Relaxed surfaces of VTi2Ga (P-6m2)

Miller indices refer to the conventional cell with roughly a = 4.5 Å, c = 10.8 Å. A slab's termination, or an adsorbate's site, needn't be the most stable one. Unless it was free, the lattice is the bulk crystal's, which may come from another functional.

A (0001) slab (6 Ga, 12 Ti and 6 V atoms, net moment 0.1 μB), relaxed in r2SCAN with the first 12 atoms held:
24
Lattice="4.501 0 0 -2.2505 3.898 0 0 0 34.9448" pbc="T T F"
Ti 2.251 1.299 12.644
Ga 0 2.599 12.676
Ti 0 0 13.965
V 2.251 1.299 15.396
Ti 0 2.599 15.396
Ti 0 0 16.828
Ti 2.251 1.299 18.149
Ga 0 2.599 18.117
V 0 0 19.491
Ga 2.251 1.299 20.78
Ti 0 2.599 20.78
V 0 0 22.068
Ti 2.251 1.299 7.412
Ga 0 2.599 7.373
V 0 0 8.694
Ga 2.251 1.299 10.012
Ti 0 2.599 10.024
V 0 0 11.295
Ga 0 2.599 23.399
Ti 2.251 1.299 23.47
Ti 0 0 24.752
Ti 0 2.599 26.112
V 2.251 1.299 26.367
Ti 0 0 27.461

A (0001) slab (6 Ga, 12 Ti and 6 V atoms, net moment 2.3 μB), relaxed in r2SCAN with the first 12 atoms held:
24
Lattice="4.501 0 0 -2.2505 3.898 0 0 0 34.8913" pbc="T T F"
Ti 0 0 12.59
V 2.251 1.299 14.022
Ti 0 2.599 14.022
Ti 0 0 15.454
Ga 0 2.599 16.743
Ti 2.251 1.299 16.775
V 0 0 18.117
Ga 2.251 1.299 19.406
Ti 0 2.599 19.406
V 0 0 20.694
Ti 2.251 1.299 22.037
Ga 0 2.599 22.068
V 0 0 7.573
Ga 2.251 1.299 8.456
Ti 0 2.599 8.722
V 0 0 9.941
Ti 2.251 1.299 11.239
Ga 0 2.599 11.34
Ti 0 0 23.336
Ti 0 2.599 24.738
V 2.251 1.299 24.937
Ti 0 0 26.233
Ga 0 2.599 27.444
Ti 2.251 1.299 27.475

A (10-13) slab (24 Ga, 48 Ti and 24 V atoms), relaxed in r2SCAN with the first 36 atoms held:
96
Lattice="4.501 0 0 0 31.7913 0 0 0 24.8868" pbc="T T F"
Ti 0 12.851 10.671
V 2.251 14.68 10.74
Ti 2.251 28.747 10.671
V 0 30.575 10.74
Ti 2.251 0.649 10.847
Ti 0 16.545 10.847
Ga 2.251 8.18 11.353
Ga 0 24.075 11.353
V 0 10.066 11.484
V 2.251 25.962 11.484
Ga 2.251 11.895 11.552
Ga 0 27.791 11.552
Ti 0 3.469 11.992
Ti 2.251 19.365 11.992
Ti 2.251 5.395 12.165
Ti 0 21.291 12.165
Ti 0 7.245 12.256
Ti 2.251 23.141 12.256
Ga 0 14.655 12.631
Ga 2.251 30.55 12.631
Ti 0 0.588 12.698
Ti 2.251 16.483 12.698
V 2.251 2.513 12.872
V 0 18.409 12.872
Ti 2.251 9.983 13.312
Ti 0 25.879 13.312
V 0 11.812 13.38
V 2.251 27.708 13.38
Ti 2.251 13.677 13.487
Ti 0 29.573 13.487
Ga 0 5.312 13.993
Ga 2.251 21.208 13.993
V 2.251 7.199 14.124
V 0 23.094 14.124
Ga 0 9.027 14.192
Ga 2.251 24.923 14.192
Ti 0 6.26 7.509
Ti 2.251 22.156 7.509
Ga 2.251 4.485 7.611
Ga 0 20.381 7.611
Ti 0 3.121 7.734
V 2.251 8.479 7.692
Ti 2.251 19.016 7.734
V 0 24.374 7.692
Ti 2.251 15.832 8.149
Ti 0 31.727 8.149
V 2.251 1.557 8.286
V 0 17.453 8.286
Ga 0 10.954 8.642
Ga 2.251 26.85 8.642
Ga 0 14.648 8.778
Ga 2.251 30.544 8.778
V 2.251 12.897 8.949
V 0 28.793 8.949
Ti 2.251 6.5 9.362
Ti 0 8.267 9.422
Ti 0 22.396 9.362
Ti 2.251 24.162 9.422
Ti 2.251 10.141 9.652
Ti 0 26.037 9.652
V 0 4.974 9.761
V 2.251 20.87 9.761
Ga 0 1.751 9.99
Ga 2.251 17.646 9.99
Ti 2.251 3.402 10.12
Ti 0 19.298 10.12
Ti 2.251 0.599 14.671
Ti 0 16.494 14.671
Ti 0 2.515 14.863
Ti 2.251 18.411 14.863
Ti 2.251 4.434 14.986
Ti 0 20.33 14.986
Ga 2.251 11.741 15.255
Ga 0 27.636 15.255
Ti 0 13.478 15.359
Ti 2.251 29.373 15.359
V 2.251 15.376 15.616
V 0 31.272 15.616
V 2.251 8.91 15.906
V 0 24.806 15.906
Ti 0 7.15 15.96
Ti 2.251 23.046 15.96
Ti 0 10.786 16.148
Ti 2.251 26.682 16.148
V 0 4.476 16.668
V 2.251 20.371 16.668
Ga 2.251 2.556 16.794
Ga 0 18.452 16.794
Ga 2.251 6.299 16.924
Ga 0 22.194 16.924
Ti 2.251 13.47 17.231
Ti 0 29.365 17.231
Ti 0 15.57 17.25
Ti 2.251 31.465 17.25
Ti 0 1.326 17.416
Ti 2.251 17.221 17.416

A (10-12) slab (24 Ga, 48 Ti and 24 V atoms), relaxed in r2SCAN with the first 40 atoms held:
96
Lattice="4.501 0 0 0 26.5857 0 0 0 26.2765" pbc="T T F"
Ti 0 2.989 10.72
Ti 0 16.282 10.72
V 2.251 9.751 10.804
V 2.251 23.044 10.804
Ga 2.251 1.183 11.017
Ga 2.251 14.476 11.017
Ga 0 7.876 11.05
Ga 0 21.169 11.05
Ti 0 0.395 12.05
Ti 2.251 7.14 12.121
Ti 0 13.688 12.05
Ti 2.251 20.433 12.121
V 2.251 11.839 12.316
V 2.251 25.132 12.316
Ti 0 5.308 12.399
Ti 0 18.601 12.399
Ti 2.251 3.386 12.612
Ti 0 10.033 12.612
Ti 2.251 16.679 12.612
Ti 0 23.326 12.612
V 0 2.624 13.664
Ga 2.251 9.271 13.664
V 0 15.917 13.664
Ga 2.251 22.564 13.664
Ti 2.251 0.703 13.877
Ti 2.251 13.996 13.877
V 0 7.465 13.961
V 0 20.758 13.961
Ga 2.251 5.59 14.208
Ga 0 12.19 14.174
Ga 2.251 18.883 14.208
Ga 0 25.483 14.174
Ti 2.251 11.402 15.207
Ti 2.251 24.695 15.207
Ti 0 4.854 15.279
Ti 0 18.147 15.279
V 0 9.553 15.473
V 0 22.846 15.473
Ti 2.251 3.022 15.557
Ti 2.251 16.315 15.557
V 0 7.539 7.415
V 0 20.832 7.415
Ga 2.251 0.696 7.585
Ti 2.251 5.212 7.597
Ga 2.251 13.989 7.585
Ti 2.251 18.505 7.597
Ga 0 3.332 7.774
Ga 2.251 9.986 7.789
V 0 11.956 7.773
Ga 0 16.625 7.774
Ga 2.251 23.279 7.789
V 0 25.249 7.773
Ti 2.251 2.931 9
Ti 0 9.527 9.035
Ti 2.251 16.224 9
Ti 0 22.82 9.035
Ti 2.251 7.603 9.135
Ti 2.251 20.896 9.135
V 0 0.807 9.166
V 0 14.1 9.166
Ti 0 5.647 9.289
Ti 0 18.94 9.289
Ti 2.251 12.195 9.391
Ti 2.251 25.488 9.391
V 2.251 5.051 10.524
V 2.251 18.344 10.524
Ga 0 11.593 10.558
Ga 0 24.885 10.558
Ti 2.251 7.768 15.724
Ti 2.251 21.061 15.724
Ti 0 1.121 15.817
Ti 0 14.413 15.817
Ga 0 7.045 16.757
Ga 0 20.338 16.757
V 2.251 0.234 16.957
V 2.251 13.527 16.957
V 2.251 5.225 17.08
Ti 0 11.614 17.082
V 2.251 18.518 17.08
Ti 0 24.906 17.082
Ga 2.251 9.871 17.317
Ga 2.251 23.164 17.317
Ga 0 3.386 17.43
Ga 0 16.679 17.43
Ti 2.251 2.476 18.367
Ti 0 9.11 18.397
Ti 2.251 15.769 18.367
Ti 0 22.403 18.397
V 2.251 7.222 18.454
V 2.251 20.514 18.454
Ti 0 0.757 18.557
Ti 0 14.05 18.557
Ti 0 5.638 18.862
Ti 2.251 11.979 18.91
Ti 0 18.931 18.862
Ti 2.251 25.271 18.91

A (10-11) slab (18 Ga, 36 Ti and 18 V atoms), relaxed in r2SCAN with the first 28 atoms held:
72
Lattice="4.501 0 0 0 22.9013 0 0 0 25.5721" pbc="T T F"
Ti 2.251 0.019 10.892
Ti 0 11.47 10.892
Ga 0 4.177 11.015
Ga 2.251 15.628 11.015
Ti 2.251 9.681 11.626
Ti 0 21.132 11.626
V 2.251 2.523 11.798
V 0 13.974 11.798
Ti 0 6.651 11.911
Ti 2.251 18.102 11.911
Ga 0 0.789 12.552
Ga 2.251 12.239 12.552
V 2.251 4.947 12.676
V 0 16.397 12.676
V 0 9.239 12.848
V 2.251 20.69 12.848
Ti 0 3.293 13.459
Ti 2.251 14.743 13.459
Ti 2.251 7.45 13.582
Ti 0 18.901 13.582
Ti 2.251 0.376 13.785
Ti 0 11.827 13.785
Ga 0 5.796 14.365
Ga 2.251 17.247 14.365
Ti 2.251 10.143 14.557
Ti 0 21.594 14.557
Ga 2.251 2.85 14.68
Ga 0 14.301 14.68
Ga 2.251 5.792 7.678
Ga 0 17.243 7.678
Ti 0 10.659 7.976
Ti 2.251 22.11 7.976
V 0 3.843 8.263
Ti 2.251 8.434 8.261
V 2.251 15.294 8.263
Ti 0 19.884 8.261
Ga 2.251 1.869 8.778
Ga 0 13.32 8.778
V 0 6.226 9.049
V 2.251 17.676 9.049
V 2.251 10.774 9.236
V 0 22.224 9.236
Ti 2.251 4.356 9.776
Ti 0 15.806 9.776
Ti 0 8.778 9.953
Ti 2.251 20.229 9.953
Ti 0 1.806 10.132
Ti 2.251 13.257 10.132
Ga 2.251 7.043 10.576
Ga 0 18.493 10.576
Ti 0 8.343 15.437
Ti 2.251 19.794 15.437
V 0 1.254 15.455
Ti 2.251 5.358 15.496
V 2.251 12.704 15.455
Ti 0 16.808 15.496
Ga 0 11.005 16.24
Ga 2.251 22.455 16.24
V 0 3.632 16.337
V 2.251 15.083 16.337
V 2.251 7.679 16.923
V 0 19.13 16.923
Ti 2.251 2.043 17.129
Ti 0 13.494 17.129
Ti 0 6.131 17.253
Ti 2.251 17.581 17.253
Ti 2.251 10.445 17.355
Ti 0 21.895 17.355
Ga 2.251 4.651 17.914
Ga 0 16.102 17.914
Ti 0 8.896 18.112
Ti 2.251 20.347 18.112
